Relaxed surfaces of Cd7PbF6Cl12 (P312)

Miller indices refer to the conventional cell with roughly a = 6.6 Å, c = 14.7 Å. A slab's termination, or an adsorbate's site, needn't be the most stable one. Unless it was free, the lattice is the bulk crystal's, which may come from another functional.

A (0001) slab (14 Cd, 24 Cl, 12 F and 2 Pb atoms), relaxed in r2SCAN+rVV10 with the first 29 atoms held:
52
Lattice="6.6213 0 0 -3.3106 5.7342 0 0 0 40.7618" pbc="T T F"
Cl 0 0 13.111
Cl 3.311 1.911 13.148
Cl 0 3.823 13.14
Cl -0.981 1.842 16.057
Cl 2.206 3.964 16.057
Cl -1.225 5.663 16.057
Pb 0 0 17.492
Cd 0 3.823 17.492
Cl 0.981 1.842 18.926
Cl -2.206 3.964 18.926
Cl 1.225 5.663 18.926
Cl 3.311 1.911 21.836
Cl 0 3.823 21.844
Cl 0 0 21.872
Cd 4.41 0.003 23.231
Cd 1.108 1.914 23.231
Cd 4.414 3.818 23.231
F 2.211 0 24.072
F -1.105 1.915 24.072
F 2.205 3.819 24.072
F 4.41 0 25.537
F 1.105 1.915 25.537
F -2.205 3.819 25.537
Cd 2.211 0.003 26.378
Cd 5.513 1.914 26.378
Cd 2.207 3.818 26.378
Cl 0 0 27.737
Cl 3.311 1.911 27.773
Cl 0 3.823 27.765
Cl 0 0 7.197
Cl 3.311 1.911 7.198
Cl 0 3.823 7.199
Cd 4.414 0 8.6
Cd 1.103 1.912 8.6
Cd -2.207 3.823 8.6
F 2.204 0.001 9.434
F 5.519 1.908 9.434
F 2.209 3.826 9.434
F 1.106 1.918 10.901
F -2.203 3.817 10.901
F 1.097 5.733 10.901
Cd 2.211 0.003 11.735
Cd 5.513 1.913 11.735
Cd 2.208 3.818 11.735
Cl -0.988 1.851 30.716
Cl 2.202 3.953 30.716
Cl -1.214 5.665 30.716
Pb 0 0 32.174
Cd 0 3.823 32.16
Cl 0.963 1.858 33.635
Cl -2.184 3.971 33.635
Cl 1.22 5.64 33.635
